Relaxed structures from a DFT study of interstitial H near the interface of Si3N4 on Si(001)

They can include metastable forms and reference structures, such as a clean host or a free molecule. Learned potentials proposed many of the starting structures, and made any amorphous part.

A periodic cell (H19N72Si163, charge +1), relaxed in r2SCAN:
254
Lattice="11.5491 0 0 0 11.5491 0 0.5542 0.4135 28.1478" pbc="T T T"
N 6.868 3.51 0.018
N 11.401 5.036 0.079
Si 6.569 8.954 0.067
N 6.561 10.639 0.113
H 0.111 5.996 0.275
N 4.051 3.919 0.457
N 4.165 0.224 0.567
Si 9.717 0.457 0.798
Si 9.925 4.56 0.98
Si 9.719 8.457 0.974
Si 2.478 3.463 1.157
Si 5.661 3.785 1.22
Si 2.555 11.523 1.235
Si 2.815 7.728 1.341
Si 5.652 11.416 1.412
Si 5.213 7.826 1.555
Si 9.971 2.367 2.217
Si 2.128 5.664 2.349
Si 9.772 6.387 2.378
Si 5.89 5.798 2.516
Si 9.63 10.202 2.477
Si 6 1.91 2.586
Si 2.165 9.646 2.577
Si 2.27 1.802 2.709
Si 5.723 9.68 2.929
Si 8.043 2.16 3.73
Si 0.185 6.051 3.705
Si 0.202 2.146 3.79
Si 7.878 6.045 3.777
Si 0.097 9.882 3.765
Si 3.969 5.768 3.892
Si 7.83 9.846 3.954
Si 4.149 1.928 4.059
Si 3.844 9.731 4.219
Si 0.184 4.105 5.113
Si 7.932 4.075 5.121
Si 0.169 7.925 5.141
Si 0.165 0.221 5.194
Si 7.896 0.267 5.229
Si 7.854 7.885 5.243
Si 4.048 3.923 5.305
Si 3.951 7.699 5.319
Si 4.007 0.118 5.495
Si 9.83 4.057 6.52
Si 9.811 0.176 6.603
Si 2.063 4.029 6.565
Si 6.022 4.029 6.563
Si 2.022 7.845 6.613
Si 5.932 7.836 6.6
Si 9.811 7.857 6.553
Si 2.013 0.198 6.687
Si 6.014 0.184 6.686
Si 9.812 2.148 7.918
Si 9.813 5.947 7.938
Si 2.039 2.15 7.985
Si 5.977 2.144 7.981
Si 2.054 5.93 7.959
Si 5.968 5.93 7.96
Si 2.067 9.765 7.974
Si 5.972 9.753 7.975
Si 9.807 9.765 7.952
Si 7.909 2.148 9.317
Si 11.687 2.148 9.349
Si 4.007 2.152 9.294
Si 7.887 5.946 9.312
Si 11.712 5.931 9.337
Si 4.008 5.955 9.285
Si 7.884 9.736 9.339
Si 4.019 9.772 9.305
Si 11.716 9.742 9.351
Si 4.016 0.183 10.593
Si 7.89 0.181 10.601
Si 11.715 0.173 10.624
Si 3.997 4.069 10.679
Si 7.88 4.064 10.714
Si 11.715 4.059 10.741
Si 4.014 7.845 10.697
Si 7.872 7.817 10.739
Si 11.726 7.815 10.745
Si 5.949 0.22 11.919
Si 2.103 0.202 11.954
Si 5.913 4.083 12.04
Si 9.797 11.669 11.964
Si 2.11 4.078 12.095
Si 9.797 4.069 12.089
Si 2.118 7.83 12.119
Si 5.917 7.827 12.097
Si 9.796 7.782 12.106
Si 2.144 2.1 13.349
Si 5.882 2.124 13.308
Si 9.806 2.056 13.262
Si 2.072 9.854 13.327
Si 5.975 9.868 13.274
Si 9.795 9.756 13.351
Si 2.139 5.93 13.598
Si 5.881 5.911 13.555
Si 9.802 5.917 13.59
Si 7.854 2.017 14.523
Si 11.727 2.019 14.589
Si 4.045 10.019 14.568
Si 7.862 9.736 14.673
Si 11.707 9.777 14.711
Si 4.025 2.189 14.785
Si 7.81 5.845 14.915
Si 11.762 5.924 14.983
Si 4.025 5.926 15.11
Si 7.85 11.717 15.918
Si 4.119 8.22 15.971
Si 11.643 11.723 16.019
Si 4.013 0.277 16.122
Si 7.871 3.742 16.068
Si 11.719 3.789 16.089
Si 7.768 7.864 16.142
Si 11.838 7.976 16.243
Si 3.997 3.805 16.561
H 9.609 9.788 17.139
Si 9.683 0.678 17.28
Si 9.8 3.151 17.274
Si 9.738 8.298 17.302
Si 2.355 8.68 17.392
Si 6.029 11.698 17.38
Si 1.994 11.785 17.396
Si 5.907 8.532 17.461
Si 6.175 3.219 17.628
Si 1.812 3.308 17.721
N 6.075 10.133 18.181
N 2.112 10.245 18.262
N 6.284 1.551 18.445
N 1.632 1.641 18.48
N 2.768 7.437 18.553
N 5.661 7.379 18.743
H 6.379 6.659 18.788
N 9.813 3.998 18.868
N 6.658 4.336 18.936
N 1.341 4.528 18.932
H 11.578 7.181 18.911
H 6.822 10.097 18.886
N 4.025 5.104 19.44
Si 4.181 6.838 19.397
N 11.132 9.889 19.444
Si 9.93 11.156 19.396
Si 1.352 7.333 19.543
Si 9.825 8.711 19.606
Si 8.235 4.067 19.658
Si 11.337 4.249 19.749
Si 1.245 10.148 19.789
Si 0.788 1.367 20.042
N 8.75 10.076 20.121
N 10.675 0.868 20.227
Si 6.427 1.685 20.197
Si 5.382 4.301 20.174
Si 2.471 4.892 20.251
H 10.054 1.655 20.383
N 7.836 2.615 20.604
N 1.629 8.734 20.56
N 5.117 2.706 20.691
N 0.515 2.927 20.652
N 1.749 6.331 20.821
N 1.597 11.534 20.808
H 3.995 10.198 20.881
N 9.307 7.76 20.988
H 6.151 8.675 21.009
N 8.397 5.045 21.08
N 4.16 7.177 21.181
N 10.957 5.066 21.267
N 6.003 0.561 21.491
Si 2.581 7.724 21.528
H 6.517 5.801 21.588
Si 8.36 9.215 21.592
N 5.789 5.099 21.663
Si 9.598 6.147 21.671
N 6.631 9.209 21.734
N 3.092 4.368 21.803
N 3.998 10.383 21.887
Si 11.26 3.486 22.036
Si 8.31 3.581 21.98
Si 4.898 1.793 22.138
Si 4.281 5.699 22.173
Si 2.662 11.466 22.219
Si 5.713 10.573 22.266
N 3.187 1.566 22.361
N 9.795 2.776 22.378
H 11.597 8.735 22.447
Si 2.514 3.095 22.819
H 11.036 11.567 22.797
N 11.318 7.973 23.055
N 2.432 8.073 23.122
N 0.833 3.038 23.212
N 8.97 9.535 23.231
N 9.28 6.418 23.414
N 7.996 3.798 23.7
N 5.458 2.035 23.804
Si 9.825 8.085 23.825
N 2.111 10.833 23.806
N 10.904 11.52 23.807
N 8.234 0.934 23.851
Si 9.117 2.404 23.894
N 4.21 5.937 23.888
Si 1.114 7.432 23.931
N 6.053 10.823 23.983
N 1.353 5.785 24.082
H 4.491 8.003 24.12
Si 9.242 11.072 24.173
Si 2.671 9.246 24.321
Si 6.601 0.878 24.431
N 3.1 3.521 24.363
H 0.585 5.271 24.504
Si 8.418 5.304 24.466
Si 2.813 5.185 24.717
N 4.312 8.788 24.74
Si 11.992 2.734 24.832
Si 0.811 11.534 24.77
Si 5.495 5.591 24.922
N 7.034 6.251 24.903
N 10.286 2.506 25.067
Si 4.479 2.776 25.051
N 1.423 8.421 25.337
Si 5.566 9.792 25.272
N 1.309 1.482 25.526
N 10.106 8.389 25.553
N 5.265 4.143 25.779
N 11.96 4.078 25.895
N 8.82 10.829 25.854
N 9.126 4.882 26.004
N 11.902 10.707 26.144
N 6.587 1.003 26.176
Si 10.318 3.716 26.245
N 3.941 1.742 26.315
N 6.98 8.838 26.256
Si 11.672 9.031 26.265
Si 6.815 7.097 26.396
Si 8.836 9.221 26.358
N 2.83 5.341 26.467
N 5.14 6.553 26.529
H 4.422 7.276 26.48
N 4.747 10.588 26.507
Si 2.314 1.715 26.936
Si 5.051 0.638 27
H 4.022 10.066 26.981
Si 8.014 11.937 27.024
Si 4.422 4.967 27.056
Si 1.416 4.576 27.158
H 10.264 3.257 27.63
Si 8.592 5.065 27.674
N 7.753 6.549 27.662
Si 12.003 11.077 27.823
N 9.043 1.33 27.891
N 2.075 3.19 27.927
H 3.002 8.321 28.046
N 11.602 9.243 28.026
N 2.048 11.884 27.987
H 7.775 2.958 28.131
H 8.282 7.279 28.134
N 8.836 8.973 28.063

A periodic cell (H19N72Si163, charge -1), relaxed in r2SCAN:
254
Lattice="11.5491 0 0 0 11.5491 0 0.5542 0.4135 28.1478" pbc="T T T"
N 6.849 3.602 0.025
N 11.402 5 0.093
H 5.555 8.14 0.177
N 6.699 10.772 0.177
H 0.133 5.95 0.303
N 4.172 0.181 0.538
N 4.022 3.956 0.47
Si 9.735 0.443 0.746
Si 9.869 8.378 0.936
Si 9.908 4.532 0.955
Si 7.474 9.512 1.016
Si 2.474 3.438 1.137
Si 5.628 3.833 1.215
Si 2.566 11.48 1.214
Si 2.716 7.668 1.379
Si 5.652 11.466 1.404
Si 5.084 7.804 1.551
Si 9.942 2.336 2.217
Si 2.08 5.614 2.381
Si 9.789 6.342 2.382
Si 5.854 5.823 2.51
Si 9.521 10.119 2.461
Si 5.958 1.953 2.59
Si 2.129 9.624 2.582
Si 2.266 1.775 2.69
Si 5.778 9.645 2.874
Si 8.013 2.153 3.735
Si 0.165 6.025 3.739
Si 0.192 2.135 3.78
Si 7.86 6.068 3.76
Si 11.62 9.899 3.765
Si 3.942 5.764 3.898
Si 4.122 1.947 4.067
Si 7.807 9.855 4.069
Si 3.85 9.755 4.172
Si 0.164 4.085 5.13
Si 7.917 4.088 5.109
Si 0.158 7.934 5.136
Si 0.152 0.225 5.204
Si 7.885 0.291 5.287
Si 4.024 3.933 5.322
Si 3.942 7.722 5.293
Si 7.849 7.87 5.285
Si 3.998 0.12 5.483
Si 9.807 4.053 6.526
Si 9.811 0.196 6.628
Si 2.044 4.03 6.582
Si 6.007 4.032 6.563
Si 5.908 7.832 6.605
Si 2.017 7.858 6.6
Si 9.815 7.852 6.568
Si 2.009 0.207 6.687
Si 5.987 0.195 6.704
Si 9.804 2.159 7.941
Si 9.81 5.944 7.947
Si 2.028 2.151 7.998
Si 5.957 2.155 7.993
Si 2.043 5.944 7.958
Si 5.948 5.93 7.966
Si 2.056 9.771 7.972
Si 5.956 9.754 7.976
Si 9.797 9.769 7.957
Si 3.993 2.163 9.309
Si 7.893 2.152 9.325
Si 11.707 5.935 9.345
Si 3.991 5.956 9.293
Si 7.875 5.951 9.312
Si 7.871 9.74 9.34
Si 4.005 9.776 9.308
Si 11.68 2.159 9.366
Si 11.707 9.749 9.354
Si 4.005 0.187 10.598
Si 7.878 0.183 10.606
Si 11.706 0.177 10.631
Si 3.982 4.076 10.692
Si 7.868 4.071 10.719
Si 4.001 7.849 10.701
Si 7.86 7.82 10.74
Si 11.716 7.821 10.75
Si 11.712 4.068 10.754
Si 5.937 0.223 11.924
Si 2.094 0.206 11.96
Si 5.902 4.089 12.046
Si 9.786 11.672 11.967
Si 2.101 4.085 12.111
Si 9.787 4.077 12.093
Si 2.107 7.833 12.125
Si 5.905 7.83 12.1
Si 9.785 7.786 12.109
Si 5.871 2.128 13.312
Si 9.796 2.062 13.264
Si 2.063 9.857 13.332
Si 5.965 9.871 13.277
Si 2.136 2.103 13.357
Si 9.785 9.759 13.355
Si 2.131 5.936 13.609
Si 5.87 5.916 13.562
Si 9.792 5.922 13.596
Si 7.844 2.022 14.525
Si 11.717 2.022 14.592
Si 4.037 10.021 14.572
Si 7.851 9.738 14.676
Si 11.697 9.779 14.714
Si 4.017 2.195 14.792
Si 7.801 5.849 14.921
Si 11.752 5.927 14.99
Si 4.018 5.93 15.119
Si 7.842 11.721 15.917
Si 4.114 8.224 15.976
Si 11.631 11.726 16.02
Si 4.005 0.28 16.123
Si 7.863 3.744 16.072
Si 11.713 3.79 16.094
Si 7.763 7.868 16.148
Si 11.831 7.98 16.247
Si 3.992 3.809 16.573
H 9.602 9.788 17.125
Si 9.672 0.677 17.284
Si 9.793 3.153 17.278
Si 9.733 8.301 17.308
Si 2.351 8.68 17.397
Si 6.023 11.704 17.381
Si 1.985 11.786 17.396
Si 5.901 8.534 17.467
Si 6.17 3.223 17.637
Si 1.806 3.309 17.728
N 6.069 10.138 18.178
N 2.103 10.247 18.256
N 6.276 1.556 18.439
N 1.627 1.64 18.474
N 2.766 7.432 18.543
N 5.649 7.381 18.74
H 6.386 6.686 18.825
N 9.807 4.001 18.862
N 6.653 4.341 18.934
N 1.338 4.528 18.93
H 11.582 7.175 18.894
H 6.797 10.103 18.903
N 4.018 5.099 19.425
Si 4.174 6.833 19.409
N 11.125 9.886 19.432
Si 9.92 11.15 19.399
Si 1.35 7.329 19.539
Si 9.813 8.709 19.614
Si 8.228 4.068 19.664
Si 11.333 4.249 19.752
Si 1.237 10.147 19.792
Si 0.782 1.365 20.045
N 8.742 10.073 20.114
N 10.668 0.87 20.209
Si 6.415 1.687 20.202
Si 5.373 4.306 20.18
Si 2.473 4.889 20.259
H 10.048 1.647 20.409
N 1.629 8.729 20.542
N 7.831 2.612 20.591
N 0.512 2.925 20.643
N 5.106 2.708 20.681
N 1.745 6.328 20.813
H 4.003 10.286 20.842
N 1.586 11.533 20.802
N 9.286 7.75 20.973
H 6.123 8.661 21.027
N 8.4 5.036 21.082
N 4.154 7.169 21.179
N 10.955 5.063 21.262
N 5.987 0.562 21.475
Si 2.578 7.725 21.529
H 6.525 5.786 21.615
Si 8.345 9.21 21.599
N 5.78 5.103 21.656
Si 9.597 6.147 21.686
N 6.618 9.219 21.72
N 3.093 4.366 21.803
N 3.986 10.398 21.858
Si 11.257 3.481 22.034
Si 8.315 3.567 21.979
Si 4.887 1.796 22.14
Si 4.284 5.698 22.212
Si 2.654 11.468 22.229
N 3.172 1.572 22.346
Si 5.699 10.575 22.279
N 9.8 2.75 22.353
H 11.573 8.787 22.527
Si 2.508 3.1 22.83
H 11.022 11.551 22.793
N 11.292 7.961 23.046
N 2.407 8.077 23.109
N 0.824 3.031 23.205
N 8.974 9.533 23.209
N 9.291 6.4 23.416
N 8.009 3.773 23.685
N 8.229 0.934 23.827
N 5.444 2.044 23.793
N 2.096 10.833 23.8
N 10.887 11.512 23.802
Si 9.122 2.39 23.882
N 4.208 5.92 23.91
Si 1.098 7.431 23.927
Si 9.806 8.075 23.852
N 6.048 10.842 23.966
N 1.35 5.785 24.081
H 4.441 7.921 24.212
Si 9.219 11.062 24.17
Si 2.686 9.242 24.316
Si 6.592 0.883 24.419
N 3.07 3.514 24.375
H 0.586 5.276 24.514
Si 8.389 5.289 24.463
N 4.325 8.832 24.646
Si 2.814 5.194 24.743
Si 11.991 2.736 24.831
N 7.026 6.204 24.85
Si 0.789 11.526 24.77
Si 5.486 5.595 25.012
N 10.285 2.512 25.057
Si 4.46 2.776 25.062
Si 5.655 9.711 25.241
N 1.398 8.439 25.311
N 1.292 1.472 25.523
N 10.066 8.414 25.562
N 5.212 4.111 25.806
N 8.78 10.834 25.832
N 11.951 4.076 25.889
N 7.029 8.757 25.916
N 9.111 4.867 26.005
N 11.858 10.713 26.146
N 6.593 1.036 26.166
Si 10.308 3.712 26.249
Si 11.641 9.028 26.241
N 3.929 1.68 26.283
Si 8.685 9.208 26.331
Si 6.76 7.118 26.352
N 2.803 5.34 26.483
N 5.191 6.514 26.532
N 4.854 10.531 26.497
Si 2.318 1.692 26.919
Si 8.042 0.431 26.975
Si 5.06 0.588 26.956
Si 1.417 4.557 27.15
Si 4.436 5.077 27.066
H 4.268 9.931 27.062
N 7.805 6.662 27.605
H 10.316 3.317 27.656
Si 8.575 5.157 27.656
N 9.158 1.369 27.767
Si 12.039 11.032 27.824
N 2.071 3.16 27.918
N 8.989 9.05 28.035
N 11.739 9.203 28.021
N 2.056 11.863 27.977
H 7.726 3.049 28.074
H 8.21 7.418 28.143
H 2.918 8.26 28.089

A periodic cell (H19N72Si163, charge -1), relaxed in r2SCAN:
254
Lattice="11.5491 0 0 0 11.5491 0 0.5542 0.4135 28.1478" pbc="T T T"
H 7.2 2.44 0.015
N 6.889 3.416 0.079
N 11.438 4.961 0.142
H 7.873 6.756 0.081
N 8.453 8.556 0.074
Si 6.696 8.861 0.149
N 6.604 10.569 0.15
H 0.122 5.935 0.298
N 4.182 0.115 0.506
N 4.058 3.909 0.489
Si 9.735 0.405 0.786
Si 9.965 4.487 1.031
Si 2.505 3.415 1.149
Si 9.869 8.438 1.051
Si 5.659 3.743 1.239
Si 2.587 11.461 1.197
Si 2.883 7.691 1.36
Si 5.659 11.346 1.385
Si 5.278 7.807 1.636
Si 9.987 2.304 2.234
Si 2.168 5.629 2.365
Si 9.839 6.339 2.416
Si 5.919 5.755 2.544
Si 9.712 10.189 2.534
Si 5.984 1.853 2.584
Si 2.199 9.61 2.584
Si 2.293 1.745 2.691
Si 5.742 9.67 2.978
Si 8.04 2.125 3.727
Si 0.235 6.015 3.736
Si 0.231 2.102 3.795
Si 7.913 6.02 3.789
Si 0.156 9.872 3.814
Si 3.999 5.737 3.917
Si 7.868 9.829 3.966
Si 4.151 1.899 4.069
Si 3.857 9.729 4.247
Si 7.95 4.047 5.124
Si 0.213 4.067 5.124
Si 0.203 0.208 5.233
Si 7.918 0.248 5.241
Si 0.197 7.901 5.163
Si 4.057 3.894 5.322
Si 3.966 7.684 5.329
Si 7.874 7.866 5.251
Si 4.012 0.109 5.525
Si 9.848 4.036 6.523
Si 9.83 0.171 6.618
Si 2.079 4.008 6.588
Si 6.036 4.013 6.569
Si 2.044 7.835 6.634
Si 5.947 7.829 6.606
Si 9.829 7.848 6.564
Si 2.033 0.199 6.732
Si 6.03 0.176 6.696
Si 9.826 2.142 7.934
Si 9.824 5.936 7.939
Si 2.051 2.149 8.022
Si 5.99 2.138 7.993
Si 2.064 5.92 7.972
Si 5.976 5.921 7.962
Si 5.982 9.747 7.983
Si 2.079 9.757 7.997
Si 9.818 9.759 7.963
Si 4.023 2.158 9.315
Si 7.92 2.152 9.328
Si 7.895 5.947 9.313
Si 11.718 5.932 9.345
Si 4.017 5.956 9.293
Si 7.893 9.74 9.347
Si 4.031 9.775 9.319
Si 11.692 2.154 9.372
Si 11.723 9.746 9.366
Si 4.022 0.188 10.608
Si 7.894 0.187 10.609
Si 11.717 0.178 10.641
Si 4.003 4.078 10.693
Si 7.883 4.074 10.721
Si 4.018 7.848 10.706
Si 7.874 7.82 10.742
Si 11.716 4.07 10.756
Si 11.727 7.82 10.754
Si 5.954 0.237 11.929
Si 2.105 0.218 11.967
Si 5.917 4.103 12.049
Si 9.796 11.684 11.976
Si 2.111 4.096 12.106
Si 9.794 4.09 12.099
Si 2.118 7.844 12.126
Si 5.919 7.84 12.103
Si 9.795 7.797 12.112
Si 5.878 2.147 13.314
Si 9.799 2.078 13.268
Si 2.068 9.87 13.335
Si 5.973 9.885 13.277
Si 2.14 2.121 13.359
Si 9.786 9.772 13.358
Si 5.878 5.931 13.564
Si 9.796 5.94 13.599
Si 2.135 5.951 13.609
Si 7.847 2.054 14.529
Si 11.717 2.049 14.595
Si 4.043 10.047 14.569
Si 7.852 9.761 14.681
Si 11.696 9.803 14.715
Si 4.021 2.227 14.792
Si 7.804 5.878 14.924
Si 11.753 5.952 14.992
Si 4.021 5.956 15.117
Si 7.834 11.751 15.913
Si 4.112 8.252 15.975
Si 11.617 11.752 16.018
Si 3.999 0.312 16.117
Si 7.866 3.781 16.075
Si 11.707 3.819 16.096
Si 7.752 7.896 16.155
Si 11.817 8.008 16.249
Si 3.989 3.849 16.572
H 9.582 9.816 17.126
Si 9.656 0.709 17.282
Si 9.788 3.19 17.291
Si 9.718 8.33 17.319
Si 1.972 0.272 17.384
Si 2.342 8.716 17.384
Si 6.013 11.753 17.375
Si 5.891 8.578 17.475
Si 6.166 3.289 17.634
Si 1.8 3.341 17.725
N 6.058 10.187 18.175
N 2.087 10.281 18.238
N 6.262 1.62 18.418
N 1.611 1.675 18.459
N 2.762 7.46 18.52
H 11.564 7.159 18.838
N 5.638 7.438 18.759
N 9.805 4.04 18.875
N 6.657 4.398 18.941
N 1.338 4.544 18.937
H 6.387 6.759 18.867
H 6.767 10.15 18.919
N 4.016 5.15 19.428
Si 4.16 6.881 19.413
N 11.092 9.918 19.412
Si 9.889 11.18 19.396
Si 1.327 7.336 19.485
Si 9.782 8.738 19.63
Si 8.227 4.111 19.683
Si 11.33 4.282 19.771
Si 1.203 10.178 19.763
Si 0.752 1.399 20.023
N 8.728 10.105 20.139
N 10.638 0.914 20.181
Si 6.392 1.762 20.174
Si 5.377 4.381 20.189
Si 2.476 4.92 20.261
H 10.014 1.69 20.373
N 1.576 8.743 20.487
N 7.822 2.652 20.596
N 5.096 2.79 20.677
N 0.498 2.949 20.651
N 1.714 6.348 20.773
H 3.902 10.317 20.753
N 1.549 11.57 20.766
N 9.243 7.77 20.985
H 6.078 8.679 21.031
N 8.395 5.061 21.112
N 4.111 7.222 21.186
N 10.943 5.079 21.291
N 5.955 0.632 21.41
Si 2.515 7.747 21.487
H 6.529 5.855 21.639
Si 8.301 9.232 21.612
N 5.771 5.186 21.665
Si 9.589 6.172 21.724
N 6.573 9.291 21.677
N 3.088 4.429 21.827
N 3.927 10.446 21.765
Si 11.241 3.489 22.049
Si 8.308 3.59 22.005
Si 4.884 1.864 22.132
Si 4.276 5.769 22.239
Si 5.633 10.659 22.171
Si 2.617 11.522 22.183
N 3.17 1.617 22.34
N 9.784 2.752 22.372
H 11.493 8.692 22.471
Si 2.509 3.145 22.843
H 10.958 11.528 22.816
N 11.198 7.889 23.017
N 2.261 8.089 23.045
N 0.825 3.049 23.211
N 8.916 9.513 23.247
N 9.232 6.39 23.456
N 8.012 3.782 23.723
N 1.994 10.881 23.725
N 5.467 2.154 23.775
N 5.856 11.006 23.84
N 10.825 11.497 23.825
N 8.208 0.916 23.865
Si 9.114 2.374 23.902
Si 1.019 7.389 23.901
Si 9.748 8.056 23.878
N 4.227 5.991 23.952
N 1.351 5.769 24.112
H 4.216 7.983 24.195
Si 2.489 9.285 24.228
Si 9.173 11.031 24.215
Si 6.551 0.926 24.402
N 3.076 3.55 24.392
Si 8.386 5.28 24.542
H 6.437 8.717 24.481
H 0.615 5.246 24.582
N 4.067 8.905 24.589
Si 12.005 2.742 24.836
Si 2.835 5.226 24.773
Si 0.738 11.546 24.762
Si 5.479 9.722 24.943
N 7.083 6.257 25.03
N 10.3 2.493 25.058
Si 4.48 2.82 25.066
Si 5.5 5.699 25.088
N 1.307 8.431 25.259
N 1.296 1.469 25.522
N 10.095 8.35 25.595
N 5.217 4.167 25.817
N 11.961 4.064 25.918
N 8.789 10.746 25.882
N 9.131 4.825 26.067
N 11.868 10.704 26.144
N 6.604 1 26.158
N 3.958 1.667 26.259
Si 10.328 3.667 26.272
Si 11.643 9.022 26.265
N 4.929 10.471 26.398
N 2.812 5.355 26.517
Si 8.854 9.141 26.486
Si 6.836 7.019 26.615
N 7.187 8.676 26.629
N 5.209 6.535 26.659
Si 5.074 0.525 26.915
Si 2.347 1.676 26.906
H 4.289 9.86 26.889
Si 7.999 11.868 27.02
Si 4.444 5.072 27.11
Si 1.439 4.54 27.174
H 10.313 3.169 27.644
Si 8.621 4.967 27.755
Si 12.038 11.043 27.821
N 9.056 1.256 27.886
N 2.108 3.141 27.919
N 7.811 6.435 27.883
N 11.705 9.223 28.043
N 2.068 11.849 27.967
H 3.061 8.295 28.079
